Relaxed structures: Cmcm HfSi2(010) on F-43m CdTe(110)

9 cells of HfSi2(010) on 4 of CdTe(110), with [10-3] along [1-1-1]; the film is strained by +3.3% and −2.4% in the plane and −0.4% along its normal. The learned potential PET-MAD placed the film on the substrate, for up to three pairs of terminations. DFT then relaxed up to 6 Å on each side of the interface, with the rest of the substrate held and the rest of the film rigid, and the same atoms of each slab alone.

The interface (40 Cd, 36 Hf, 72 Si and 40 Te atoms), relaxed in r2SCAN+rVV10:
188
Lattice="9.2304 6.5269 0 -9.2304 6.5269 0 0 0 50.4" pbc="T T F"
Te -4.618 5.041 7.338
Te -0.002 5.041 7.338
Te 4.613 5.041 7.338
Te -0.002 11.568 7.338
Cd -2.311 3.733 8.144
Cd 2.304 3.733 8.144
Cd -2.311 10.26 8.144
Cd 2.304 10.26 8.144
Cd -4.616 6.459 9.758
Cd -0.001 6.459 9.758
Cd 4.614 6.459 9.758
Cd -0.001 12.986 9.758
Te -6.926 8.105 9.886
Te -2.31 8.105 9.886
Te 2.305 8.105 9.886
Te 6.92 8.105 9.886
Cd -2.308 3.264 12.148
Cd 2.308 3.264 12.148
Te -4.615 4.895 12.148
Te 0 4.895 12.148
Te 4.615 4.895 12.148
Cd -2.308 9.79 12.148
Cd 2.308 9.79 12.148
Te 0 11.422 12.148
Cd 0 0 14.456
Te -2.308 1.632 14.456
Te 2.308 1.632 14.456
Cd -4.615 6.527 14.456
Cd 0 6.527 14.456
Cd 4.615 6.527 14.456
Te -2.308 8.159 14.456
Te 2.308 8.159 14.456
Cd -2.308 3.264 16.764
Cd 2.308 3.264 16.764
Te -4.615 4.895 16.764
Te 0 4.895 16.764
Te 4.615 4.895 16.764
Cd -2.308 9.79 16.764
Cd 2.308 9.79 16.764
Te 0 11.422 16.764
Cd 0 0 19.071
Te -2.308 1.632 19.071
Te 2.308 1.632 19.071
Cd -4.615 6.527 19.071
Cd 0 6.527 19.071
Cd 4.615 6.527 19.071
Te -2.308 8.159 19.071
Te 2.308 8.159 19.071
Cd -2.308 3.264 21.379
Cd 2.308 3.264 21.379
Te -4.615 4.895 21.379
Te 0 4.895 21.379
Te 4.615 4.895 21.379
Cd -2.308 9.79 21.379
Cd 2.308 9.79 21.379
Te 0 11.422 21.379
Cd 0 0 23.687
Te -2.308 1.632 23.687
Te 2.308 1.632 23.687
Cd -4.615 6.527 23.687
Cd 0 6.527 23.687
Cd 4.615 6.527 23.687
Te -2.308 8.159 23.687
Te 2.308 8.159 23.687
Te 4.599 4.778 25.818
Cd -2.165 10.014 25.763
Cd 2.136 3.354 25.916
Te 0.247 11.44 25.916
Te -0.215 4.897 26.011
Cd -2.462 3.106 26.129
Te -4.633 4.919 26.098
Cd 2.409 9.601 26.138
Cd -0.44 6.747 28.203
Te 2.325 7.607 28.186
Te 2.816 2.102 28.418
Te 6.986 7.816 28.382
Cd 0.174 12.717 28.444
Cd 4.385 5.479 28.516
Cd -4.402 6.559 28.468
Te -1.68 9.328 28.514
Si -1.843 5.205 30.027
Si 2.321 11.096 30.24
Hf -1.372 2.743 30.841
Hf -7.418 7.086 30.818
Hf -2.329 7.716 30.815
Hf -0.251 10.679 30.835
Hf 3.781 3.442 30.863
Hf -4.351 4.914 30.927
Hf 0.661 5.638 30.925
Hf 5.899 6.385 30.895
Hf 2.755 8.583 30.889
Si 3.262 6 31.275
Si 8.477 6.686 31.397
Si -2.86 10.35 31.427
Si 1.185 3.124 31.45
Si -4.874 7.428 31.537
Si 5.308 8.928 31.534
Si 0.216 8.164 31.585
Si -6.059 5.843 32.85
Si -2.74 3.963 32.873
Si -0.94 6.557 32.871
Si 1.359 9.79 32.874
Si 0.203 1.645 33.038
Si 2.279 4.573 33.03
Si 7.395 5.279 33.043
Si 4.267 7.41 33.021
Si -3.871 8.923 33.072
Hf 2.78 1.981 33.798
Hf -0.244 4.152 33.838
Hf 4.835 4.909 33.803
Hf -3.462 6.392 33.832
Hf 1.688 7.127 33.81
Hf 6.859 7.84 33.802
Hf -1.272 9.226 33.791
Hf 3.882 9.961 33.834
Hf 0.677 12.193 33.839
Si -1.328 2.736 35.925
Si 1.239 3.096 35.892
Si 3.8 3.462 35.925
Si -4.405 4.912 35.925
Si -1.838 5.272 35.892
Si 0.723 5.637 35.925
Si 3.29 5.997 35.892
Si 5.851 6.363 35.925
Si 8.418 6.723 35.892
Si -7.482 7.088 35.925
Si -4.915 7.448 35.892
Si -2.354 7.813 35.925
Si 0.213 8.173 35.892
Si 2.774 8.538 35.925
Si 5.341 8.898 35.892
Si -2.864 10.349 35.892
Si -0.302 10.714 35.925
Si 2.264 11.074 35.892
Hf 0.208 1.649 38.01
Hf -2.869 3.825 38.01
Hf 2.259 4.55 38.01
Hf 7.387 5.275 38.01
Hf -5.946 6.001 38.01
Hf -0.818 6.726 38.01
Hf 4.31 7.451 38.01
Hf -3.895 8.902 38.01
Hf 1.233 9.627 38.01
Si 2.772 2.012 38.739
Si -0.304 4.188 38.739
Si 4.824 4.913 38.739
Si -3.381 6.363 38.739
Si 1.747 7.088 38.739
Si 6.875 7.814 38.739
Si -1.33 9.264 38.739
Si 3.798 9.989 38.739
Si 0.721 12.165 38.739
Si -1.327 2.737 40.349
Si 3.801 3.462 40.349
Si -4.404 4.912 40.349
Si 0.724 5.638 40.349
Si 5.852 6.363 40.349
Si -7.481 7.088 40.349
Si -2.353 7.813 40.349
Si 2.775 8.539 40.349
Si -0.301 10.714 40.349
Hf 1.237 3.099 40.954
Hf -1.84 5.274 40.954
Hf 3.288 6 40.954
Hf 8.416 6.725 40.954
Hf -4.917 7.45 40.954
Hf 0.211 8.175 40.954
Hf 5.34 8.9 40.954
Hf -2.865 10.351 40.954
Hf 2.263 11.076 40.954
Si 0.219 1.647 43.118
Si 2.775 2.015 43.089
Si -2.858 3.823 43.118
Si -0.302 4.191 43.089
Si 2.27 4.548 43.118
Si 4.826 4.916 43.089
Si 7.398 5.273 43.118
Si -5.935 5.998 43.118
Si -3.379 6.366 43.089
Si -0.807 6.724 43.118
Si 1.749 7.092 43.089
Si 4.321 7.449 43.118
Si 6.878 7.817 43.089
Si -3.884 8.899 43.118
Si -1.327 9.267 43.089
Si 1.244 9.625 43.118
Si 3.801 9.992 43.089
Si 0.724 12.168 43.089

The strained slab of Cmcm HfSi2(010) alone (36 Hf and 72 Si atoms), relaxed in r2SCAN+rVV10:
108
Lattice="9.2304 6.5269 0 -9.2304 6.5269 0 0 0 26.88" pbc="T T F"
Si 5.327 8.905 6.819
Si 1.127 3.106 7.03
Si 0.296 8.176 7.033
Hf -1.421 2.745 7.752
Hf 3.638 3.444 7.835
Hf -4.363 4.789 7.822
Hf 0.712 5.641 7.787
Hf 5.786 6.493 7.822
Hf -7.496 7.171 7.828
Hf -2.216 7.838 7.835
Hf 2.845 8.537 7.753
Hf -0.311 10.639 7.829
Si -4.867 7.418 8.044
Si -2.94 10.392 8.045
Si 8.395 6.744 8.323
Si 2.259 11.065 8.322
Si -1.83 5.27 8.452
Si 3.253 6.012 8.452
Si 0.288 1.827 9.712
Si 1.135 9.456 9.713
Si -2.988 3.681 9.798
Si 2.106 4.405 9.779
Si 7.33 5.245 9.842
Si -5.907 6.038 9.842
Si -0.681 6.878 9.778
Si 4.411 7.601 9.798
Si -3.904 8.905 9.782
Hf 2.795 1.99 10.716
Hf -0.409 4.246 10.716
Hf 4.757 4.937 10.678
Hf -3.334 6.346 10.678
Hf 1.833 7.037 10.716
Hf 6.952 7.787 10.711
Hf -1.371 9.293 10.716
Hf 3.702 10.023 10.711
Hf 0.712 12.169 10.661
Si -1.34 2.742 12.801
Si 1.226 3.102 12.768
Si 3.788 3.467 12.801
Si -4.417 4.918 12.801
Si -1.851 5.277 12.768
Si 0.711 5.643 12.801
Si 3.277 6.003 12.768
Si 5.839 6.368 12.801
Si 8.405 6.728 12.768
Si -7.494 7.093 12.801
Si -4.928 7.453 12.768
Si -2.366 7.818 12.801
Si 0.2 8.178 12.768
Si 2.762 8.544 12.801
Si 5.328 8.904 12.768
Si -2.876 10.354 12.768
Si -0.315 10.719 12.801
Si 2.252 11.079 12.768
Hf 0.195 1.655 14.885
Hf -2.882 3.83 14.885
Hf 2.246 4.556 14.885
Hf 7.374 5.281 14.885
Hf -5.959 6.006 14.885
Hf -0.831 6.731 14.885
Hf 4.298 7.457 14.885
Hf -3.907 8.907 14.885
Hf 1.221 9.632 14.885
Si 2.76 2.017 15.614
Si -0.317 4.193 15.614
Si 4.811 4.918 15.614
Si -3.394 6.369 15.614
Si 1.734 7.094 15.614
Si 6.862 7.819 15.614
Si -1.343 9.269 15.614
Si 3.786 9.995 15.614
Si 0.709 12.17 15.614
Si -1.34 2.742 17.225
Si 3.789 3.467 17.225
Si -4.416 4.918 17.225
Si 0.712 5.643 17.225
Si 5.84 6.368 17.225
Si -7.493 7.094 17.225
Si -2.365 7.819 17.225
Si 2.763 8.544 17.225
Si -0.314 10.72 17.225
Hf 1.225 3.104 17.829
Hf -1.852 5.28 17.829
Hf 3.276 6.005 17.829
Hf 8.404 6.73 17.829
Hf -4.929 7.455 17.829
Hf 0.199 8.181 17.829
Hf 5.327 8.906 17.829
Hf -2.878 10.356 17.829
Hf 2.25 11.082 17.829
Si 0.206 1.653 19.994
Si 2.763 2.021 19.964
Si -2.871 3.828 19.994
Si -0.314 4.196 19.964
Si 2.257 4.553 19.994
Si 4.814 4.921 19.964
Si 7.385 5.279 19.994
Si -5.948 6.004 19.994
Si -3.391 6.372 19.964
Si -0.82 6.729 19.994
Si 1.737 7.097 19.964
Si 4.309 7.454 19.994
Si 6.865 7.822 19.964
Si -3.896 8.905 19.994
Si -1.34 9.273 19.964
Si 1.232 9.63 19.994
Si 3.788 9.998 19.964
Si 0.711 12.174 19.964

The interface (40 Cd, 36 Hf, 72 Si and 40 Te atoms), relaxed in r2SCAN+rVV10:
188
Lattice="9.2304 6.5269 0 -9.2304 6.5269 0 0 0 50.4" pbc="T T F"
Te -4.618 5.041 7.207
Te -0.002 5.041 7.207
Te 4.613 5.041 7.207
Te -0.002 11.568 7.207
Cd -2.311 3.733 8.013
Cd 2.304 3.733 8.013
Cd -2.311 10.26 8.013
Cd 2.304 10.26 8.013
Cd -4.616 6.459 9.627
Cd -0.001 6.459 9.627
Cd 4.614 6.459 9.627
Cd -0.001 12.986 9.627
Te -6.926 8.105 9.755
Te -2.31 8.105 9.755
Te 2.305 8.105 9.755
Te 6.92 8.105 9.755
Cd -2.308 3.264 12.017
Cd 2.308 3.264 12.017
Te -4.615 4.895 12.017
Te 0 4.895 12.017
Te 4.615 4.895 12.017
Cd -2.308 9.79 12.017
Cd 2.308 9.79 12.017
Te 0 11.422 12.017
Cd 0 0 14.325
Te -2.308 1.632 14.325
Te 2.308 1.632 14.325
Cd -4.615 6.527 14.325
Cd 0 6.527 14.325
Cd 4.615 6.527 14.325
Te -2.308 8.159 14.325
Te 2.308 8.159 14.325
Cd -2.308 3.264 16.632
Cd 2.308 3.264 16.632
Te -4.615 4.895 16.632
Te 0 4.895 16.632
Te 4.615 4.895 16.632
Cd -2.308 9.79 16.632
Cd 2.308 9.79 16.632
Te 0 11.422 16.632
Cd 0 0 18.94
Te -2.308 1.632 18.94
Te 2.308 1.632 18.94
Cd -4.615 6.527 18.94
Cd 0 6.527 18.94
Cd 4.615 6.527 18.94
Te -2.308 8.159 18.94
Te 2.308 8.159 18.94
Cd -2.308 3.264 21.247
Cd 2.308 3.264 21.247
Te -4.615 4.895 21.247
Te 0 4.895 21.247
Te 4.615 4.895 21.247
Cd -2.308 9.79 21.247
Cd 2.308 9.79 21.247
Te 0 11.422 21.247
Cd 0 0 23.555
Te -2.308 1.632 23.555
Te 2.308 1.632 23.555
Cd -4.615 6.527 23.555
Cd 0 6.527 23.555
Cd 4.615 6.527 23.555
Te -2.308 8.159 23.555
Te 2.308 8.159 23.555
Te 0.005 11.286 25.743
Cd 2.309 3.38 25.787
Cd 2.402 9.819 25.771
Cd -2.272 3.289 25.855
Te -4.569 4.918 25.897
Te -0.004 4.984 25.941
Te 4.628 4.975 25.914
Cd -2.351 9.761 25.883
Te -6.898 8.03 27.917
Te -2.132 1.579 28.086
Te -2.653 8.059 28.119
Cd 0.149 12.719 28.106
Cd 4.643 6.472 28.348
Te 2.221 8.444 28.288
Cd -0.403 6.146 28.489
Cd -5.075 5.708 28.55
Si 1.636 2.319 30.308
Si -2.497 9.538 30.303
Si 2.627 10.224 30.273
Si 3.625 5.174 30.412
Si 5.774 8.17 30.465
Si -1.501 4.493 30.62
Si 0.683 7.449 30.597
Si -0.503 12.437 30.586
Si -4.527 6.726 30.963
Hf -7.151 6.301 31.137
Hf -0.956 1.956 31.181
Hf -4.051 4.151 31.213
Hf 1.093 4.853 31.162
Hf 6.178 5.563 31.185
Hf -1.932 7.061 31.21
Hf 3.206 7.756 31.208
Hf 0.067 9.939 31.233
Hf -5.066 9.233 31.253
Si 0.589 0.868 33.256
Si -2.463 3.037 33.269
Si 0.094 3.408 33.292
Si 2.65 3.768 33.258
Si 5.219 4.133 33.315
Si -5.564 5.215 33.254
Si -2.977 5.582 33.316
Si -0.418 5.94 33.257
Si 2.138 6.302 33.303
Si 4.706 6.655 33.263
Si 7.254 7.024 33.309
Si -6.086 7.75 33.318
Si -3.505 8.119 33.293
Si -0.925 8.473 33.323
Si 1.637 8.846 33.275
Si 4.199 9.204 33.307
Si -1.458 11.003 33.255
Si 1.127 11.376 33.296
Hf 1.625 2.312 35.409
Hf -1.452 4.487 35.409
Hf 3.676 5.213 35.409
Hf -4.528 6.663 35.409
Hf 0.6 7.388 35.409
Hf 5.728 8.113 35.409
Hf -2.477 9.564 35.409
Hf 2.651 10.289 35.409
Hf -0.426 12.465 35.409
Si -0.938 1.949 36.138
Si -4.015 4.125 36.138
Si 1.113 4.85 36.138
Si 6.241 5.575 36.138
Si -7.092 6.3 36.138
Si -1.964 7.026 36.138
Si 3.164 7.751 36.138
Si -5.04 9.201 36.138
Si 0.088 9.926 36.138
Si 0.091 3.397 37.715
Si 5.219 4.122 37.715
Si -2.986 5.573 37.715
Si 2.142 6.298 37.715
Si 7.27 7.023 37.715
Si -6.062 7.748 37.715
Si -0.935 8.474 37.715
Si 4.194 9.199 37.715
Si 1.117 11.375 37.715
Hf 0.603 0.86 38.448
Hf -2.473 3.036 38.448
Hf 2.655 3.761 38.448
Hf -5.55 5.211 38.448
Hf -0.422 5.937 38.448
Hf 4.706 6.662 38.448
Hf -3.499 8.112 38.448
Hf 1.629 8.837 38.448
Hf -1.448 11.013 38.448
Si -0.935 1.949 40.537
Si -4.012 4.125 40.537
Si 1.116 4.85 40.537
Si 6.244 5.575 40.537
Si -7.089 6.3 40.537
Si -1.961 7.025 40.537
Si 3.167 7.751 40.537
Si -5.038 9.201 40.537
Si 0.09 9.926 40.537
Si 1.628 2.312 40.583
Si -1.449 4.488 40.583
Si 3.679 5.213 40.583
Si -4.526 6.663 40.583
Si 0.602 7.388 40.583
Si 5.73 8.114 40.583
Si -2.475 9.564 40.583
Si 2.653 10.289 40.583
Si -0.424 12.465 40.583
Hf 0.087 3.398 42.628
Hf 5.215 4.124 42.628
Hf -2.99 5.574 42.628
Hf 2.138 6.299 42.628
Hf 7.266 7.025 42.628
Hf -6.067 7.75 42.628
Hf -0.939 8.475 42.628
Hf 4.189 9.2 42.628
Hf 1.113 11.376 42.628
Si 0.6 0.861 43.318
Si -2.477 3.036 43.318
Si 2.651 3.762 43.318
Si -5.554 5.212 43.318
Si -0.426 5.937 43.318
Si 4.702 6.663 43.318
Si -3.503 8.113 43.318
Si 1.625 8.838 43.318
Si -1.452 11.014 43.318

The strained slab of Cmcm HfSi2(010) alone (36 Hf and 72 Si atoms), relaxed in r2SCAN+rVV10:
108
Lattice="9.2304 6.5269 0 -9.2304 6.5269 0 0 0 25.92" pbc="T T F"
Si 1.633 2.326 6.672
Si -1.444 4.502 6.672
Si 3.684 5.227 6.673
Si -4.521 6.677 6.673
Si 0.607 7.402 6.672
Si 5.735 8.128 6.673
Si -2.47 9.578 6.673
Si 2.659 10.303 6.673
Si -0.418 12.479 6.672
Hf -0.931 1.963 7.255
Hf -4.008 4.139 7.255
Hf 1.12 4.864 7.255
Hf 6.248 5.589 7.255
Hf -7.085 6.315 7.255
Hf -1.957 7.04 7.255
Hf 3.171 7.765 7.255
Hf -5.034 9.215 7.255
Hf 0.094 9.941 7.255
Si 0.607 0.875 9.312
Si -2.469 3.051 9.311
Si 2.659 3.776 9.311
Si -5.546 5.227 9.311
Si -0.418 5.952 9.312
Si 4.71 6.677 9.311
Si -3.495 8.127 9.311
Si 1.633 8.853 9.311
Si -1.444 11.028 9.312
Si 0.095 3.414 9.357
Si 5.223 4.139 9.357
Si -2.982 5.589 9.357
Si 2.146 6.314 9.357
Si 7.274 7.04 9.357
Si -6.059 7.765 9.357
Si -0.931 8.49 9.357
Si 4.197 9.215 9.357
Si 1.12 11.391 9.357
Hf 1.633 2.326 11.443
Hf -1.444 4.502 11.443
Hf 3.684 5.227 11.443
Hf -4.521 6.677 11.443
Hf 0.607 7.402 11.443
Hf 5.735 8.127 11.443
Hf -2.47 9.578 11.443
Hf 2.658 10.303 11.443
Hf -0.418 12.479 11.443
Si -0.93 1.963 12.172
Si -4.007 4.139 12.172
Si 1.121 4.864 12.172
Si 6.249 5.589 12.172
Si -7.084 6.314 12.172
Si -1.956 7.04 12.172
Si 3.172 7.765 12.172
Si -5.033 9.215 12.172
Si 0.095 9.941 12.172
Si 0.099 3.411 13.749
Si 5.227 4.136 13.749
Si -2.978 5.587 13.749
Si 2.15 6.312 13.749
Si 7.278 7.037 13.749
Si -6.055 7.763 13.749
Si -0.927 8.488 13.749
Si 4.201 9.213 13.749
Si 1.124 11.389 13.749
Hf 0.611 0.874 14.482
Hf -2.466 3.05 14.482
Hf 2.662 3.775 14.482
Hf -5.543 5.225 14.482
Hf -0.415 5.951 14.482
Hf 4.714 6.676 14.482
Hf -3.491 8.126 14.482
Hf 1.637 8.851 14.482
Hf -1.44 11.027 14.482
Si -0.928 1.963 16.571
Si 1.635 2.326 16.616
Si -4.005 4.139 16.571
Si -1.442 4.502 16.616
Si 1.123 4.864 16.571
Si 3.687 5.227 16.616
Si 6.252 5.589 16.571
Si -7.081 6.314 16.571
Si -4.518 6.677 16.616
Si -1.953 7.04 16.571
Si 0.61 7.403 16.616
Si 3.175 7.765 16.571
Si 5.738 8.128 16.616
Si -5.03 9.215 16.571
Si -2.467 9.578 16.616
Si 0.098 9.94 16.571
Si 2.661 10.303 16.616
Si -0.416 12.479 16.616
Hf 0.094 3.413 18.662
Hf 5.223 4.138 18.662
Hf -2.982 5.588 18.662
Hf 2.146 6.314 18.662
Hf 7.274 7.039 18.662
Hf -6.059 7.764 18.662
Hf -0.931 8.489 18.662
Hf 4.197 9.214 18.662
Hf 1.12 11.39 18.662
Si 0.607 0.875 19.352
Si -2.47 3.05 19.352
Si 2.659 3.776 19.352
Si -5.546 5.226 19.352
Si -0.418 5.951 19.352
Si 4.71 6.677 19.352
Si -3.495 8.127 19.352
Si 1.633 8.852 19.352
Si -1.444 11.028 19.352

The interface (40 Cd, 36 Hf, 72 Si and 40 Te atoms), relaxed in r2SCAN+rVV10:
188
Lattice="9.2304 6.5269 0 -9.2304 6.5269 0 0 0 50.4" pbc="T T F"
Te -4.618 5.041 7.459
Te -0.002 5.041 7.459
Te 4.613 5.041 7.459
Te -0.002 11.568 7.459
Cd -2.311 3.733 8.265
Cd 2.304 3.733 8.265
Cd -2.311 10.26 8.265
Cd 2.304 10.26 8.265
Cd -4.616 6.459 9.879
Cd -0.001 6.459 9.879
Cd 4.614 6.459 9.879
Cd -0.001 12.986 9.879
Te -6.926 8.105 10.007
Te -2.31 8.105 10.007
Te 2.305 8.105 10.007
Te 6.92 8.105 10.007
Cd -2.308 3.264 12.27
Cd 2.308 3.264 12.27
Te -4.615 4.895 12.27
Te 0 4.895 12.27
Te 4.615 4.895 12.27
Cd -2.308 9.79 12.27
Cd 2.308 9.79 12.27
Te 0 11.422 12.27
Cd 0 0 14.577
Te -2.308 1.632 14.577
Te 2.308 1.632 14.577
Cd -4.615 6.527 14.577
Cd 0 6.527 14.577
Cd 4.615 6.527 14.577
Te -2.308 8.159 14.577
Te 2.308 8.159 14.577
Cd -2.308 3.264 16.885
Cd 2.308 3.264 16.885
Te -4.615 4.895 16.885
Te 0 4.895 16.885
Te 4.615 4.895 16.885
Cd -2.308 9.79 16.885
Cd 2.308 9.79 16.885
Te 0 11.422 16.885
Cd 0 0 19.192
Te -2.308 1.632 19.192
Te 2.308 1.632 19.192
Cd -4.615 6.527 19.192
Cd 0 6.527 19.192
Cd 4.615 6.527 19.192
Te -2.308 8.159 19.192
Te 2.308 8.159 19.192
Cd -2.308 3.264 21.5
Cd 2.308 3.264 21.5
Te -4.615 4.895 21.5
Te 0 4.895 21.5
Te 4.615 4.895 21.5
Cd -2.308 9.79 21.5
Cd 2.308 9.79 21.5
Te 0 11.422 21.5
Cd 0 0 23.808
Te -2.308 1.632 23.808
Te 2.308 1.632 23.808
Cd -4.615 6.527 23.808
Cd 0 6.527 23.808
Cd 4.615 6.527 23.808
Te -2.308 8.159 23.808
Te 2.308 8.159 23.808
Cd -2.262 3.327 26.017
Te 0.115 4.769 26.019
Te -4.581 4.853 26.037
Cd 2.24 9.954 25.991
Cd -2.357 9.851 26.102
Te -0.091 11.479 26.08
Cd 2.413 3.162 26.2
Te 4.577 4.941 26.175
Te -6.719 7.676 28.22
Te -2.054 8.004 28.245
Te 1.988 8.262 28.227
Te -2.344 1.67 28.253
Cd 4.446 6.711 28.366
Cd 0.138 6.018 28.479
Cd -4.3 6.115 28.531
Cd -0.043 12.766 28.574
Si -2.964 2.889 30.682
Si 0.637 11.269 30.73
Si -6.564 7.771 30.833
Si -1.366 8.345 30.761
Si 1.144 8.771 30.755
Si -2.055 11.002 30.841
Si -0.356 3.313 30.912
Si 2.102 3.752 30.882
Si 4.729 4.011 30.887
Si -6.046 5.008 30.931
Si -3.509 5.332 30.88
Si -0.883 5.766 30.942
Si 1.62 6.117 30.94
Si 4.27 6.506 30.941
Si 3.84 9.185 30.922
Si 0.041 0.853 31.04
Si -4.152 8.129 31.032
Si 6.776 6.858 31.074
Hf -2.501 6.976 32.92
Hf 2.642 7.711 32.93
Hf -0.489 9.93 32.946
Hf -7.636 6.23 32.965
Hf -1.488 1.914 33.062
Hf 3.61 2.663 33.1
Hf -4.573 4.122 33.134
Hf 0.562 4.809 33.101
Hf 5.675 5.501 33.123
Si 1.069 2.249 33.725
Si -2.003 4.454 33.73
Si 3.11 5.191 33.732
Si 8.251 5.91 33.722
Si -5.082 6.656 33.682
Si 0.055 7.381 33.689
Si 5.182 8.079 33.71
Si -3.022 9.498 33.698
Si 2.086 10.232 33.703
Si 0.058 0.811 35.327
Si -3.024 2.994 35.334
Si 2.106 3.716 35.327
Si -6.107 5.181 35.287
Si -0.972 5.908 35.313
Si 4.153 6.628 35.329
Si -4.048 8.067 35.308
Si 1.072 8.799 35.319
Si -1.986 10.956 35.303
Hf -0.459 3.356 36.042
Hf 4.669 4.081 36.042
Hf -3.536 5.532 36.042
Hf 1.592 6.257 36.042
Hf 6.72 6.982 36.042
Hf -6.613 7.707 36.042
Hf -1.485 8.432 36.042
Hf 3.643 9.158 36.042
Hf 0.566 11.333 36.042
Si 1.081 2.266 38.126
Si -1.996 4.442 38.126
Si 3.132 5.167 38.126
Si 8.26 5.892 38.126
Si -5.073 6.617 38.126
Si 0.055 7.343 38.126
Si 5.183 8.068 38.126
Si -3.022 9.518 38.126
Si 2.106 10.243 38.126
Si -1.486 1.906 38.159
Si 3.642 2.631 38.159
Si -4.562 4.082 38.159
Si 0.565 4.807 38.159
Si 5.694 5.532 38.159
Si -7.639 6.257 38.159
Si -2.511 6.982 38.159
Si 2.617 7.708 38.159
Si -0.46 9.883 38.159
Hf 0.052 0.816 40.212
Hf -3.025 2.991 40.212
Hf 2.103 3.717 40.212
Hf -6.102 5.167 40.212
Hf -0.974 5.892 40.212
Hf 4.154 6.618 40.212
Hf -4.051 8.068 40.212
Hf 1.077 8.793 40.212
Hf -1.999 10.969 40.212
Si -0.461 3.355 41.047
Si 4.667 4.08 41.047
Si -3.538 5.53 41.047
Si 1.59 6.256 41.047
Si 6.718 6.981 41.047
Si -6.615 7.706 41.047
Si -1.486 8.431 41.047
Si 3.642 9.156 41.047
Si 0.565 11.332 41.047
Si -1.487 1.905 42.841
Si 3.641 2.631 42.841
Si -4.564 4.081 42.841
Si 0.564 4.806 42.841
Si 5.692 5.532 42.841
Si -7.641 6.257 42.841
Si -2.513 6.982 42.841
Si 2.616 7.707 42.841
Si -0.461 9.883 42.841
Hf 1.076 2.268 43.023
Hf -2.001 4.443 43.023
Hf 3.127 5.168 43.023
Hf 8.255 5.894 43.023
Hf -5.077 6.619 43.023
Hf 0.051 7.344 43.023
Hf 5.179 8.069 43.023
Hf -3.026 9.52 43.023
Hf 2.102 10.245 43.023

The strained slab of Cmcm HfSi2(010) alone (36 Hf and 72 Si atoms), relaxed in r2SCAN+rVV10:
108
Lattice="9.2304 6.5269 0 -9.2304 6.5269 0 0 0 25.6" pbc="T T F"
Si 4.665 4.093 6.649
Si -3.538 5.544 6.649
Si 1.59 6.267 6.649
Si 6.719 6.996 6.649
Si -6.615 7.719 6.649
Si 3.641 9.172 6.649
Si 0.05 0.832 6.698
Si -3.027 3.005 6.699
Si -0.463 3.369 6.65
Si 2.1 3.729 6.7
Si -6.101 5.181 6.699
Si -0.973 5.907 6.698
Si 4.155 6.632 6.698
Si -4.053 8.083 6.699
Si -1.487 8.447 6.65
Si 1.074 8.808 6.699
Si -1.998 10.981 6.699
Si 0.563 11.344 6.65
Hf -1.488 1.918 8.906
Hf 3.64 2.643 8.906
Hf -4.565 4.094 8.906
Hf 0.563 4.819 8.907
Hf 5.692 5.544 8.905
Hf -7.642 6.269 8.905
Hf -2.514 6.995 8.905
Hf 2.614 7.72 8.905
Hf -0.462 9.895 8.908
Si 1.076 2.28 9.478
Si -2.001 4.457 9.478
Si 3.127 5.182 9.478
Si 8.255 5.907 9.478
Si -5.078 6.632 9.478
Si 0.05 7.357 9.478
Si 5.178 8.082 9.478
Si -3.027 9.533 9.478
Si 2.102 10.258 9.478
Si 0.05 0.83 11.113
Si -3.027 3.006 11.112
Si 2.102 3.731 11.112
Si -6.103 5.181 11.112
Si -0.975 5.907 11.113
Si 4.153 6.632 11.112
Si -4.052 8.082 11.113
Si 1.076 8.807 11.113
Si -2.001 10.983 11.113
Hf -0.462 3.368 11.865
Hf 4.666 4.093 11.865
Hf -3.539 5.544 11.865
Hf 1.589 6.269 11.865
Hf 6.717 6.994 11.865
Hf -6.616 7.72 11.865
Hf -1.488 8.445 11.865
Hf 3.64 9.17 11.865
Hf 0.563 11.346 11.865
Si 1.077 2.278 13.948
Si -1.999 4.454 13.948
Si 3.129 5.179 13.948
Si 8.257 5.904 13.948
Si -5.076 6.63 13.948
Si 0.052 7.355 13.948
Si 5.18 8.08 13.948
Si -3.025 9.53 13.948
Si 2.103 10.256 13.948
Si -1.489 1.918 13.981
Si 3.639 2.644 13.981
Si -4.566 4.094 13.981
Si 0.562 4.819 13.981
Si 5.69 5.544 13.981
Si -7.643 6.27 13.981
Si -2.515 6.995 13.981
Si 2.613 7.72 13.981
Si -0.463 9.896 13.981
Hf 0.049 0.828 16.034
Hf -3.028 3.004 16.034
Hf 2.1 3.729 16.034
Hf -6.105 5.18 16.034
Hf -0.977 5.905 16.034
Hf 4.151 6.63 16.034
Hf -4.054 8.08 16.034
Hf 1.074 8.806 16.034
Hf -2.003 10.981 16.034
Si -0.464 3.367 16.869
Si 4.664 4.092 16.869
Si -3.541 5.543 16.869
Si 1.587 6.268 16.869
Si 6.715 6.993 16.869
Si -6.618 7.718 16.869
Si -1.49 8.444 16.869
Si 3.638 9.169 16.869
Si 0.561 11.345 16.869
Si -1.49 1.918 18.663
Si 3.638 2.643 18.663
Si -4.567 4.093 18.663
Si 0.561 4.819 18.663
Si 5.689 5.544 18.663
Si -7.644 6.269 18.663
Si -2.516 6.994 18.663
Si 2.612 7.72 18.663
Si -0.465 9.895 18.663
Hf 1.073 2.28 18.845
Hf -2.004 4.456 18.845
Hf 3.124 5.181 18.845
Hf 8.252 5.906 18.845
Hf -5.081 6.631 18.845
Hf 0.047 7.356 18.845
Hf 5.175 8.082 18.845
Hf -3.03 9.532 18.845
Hf 2.099 10.257 18.845
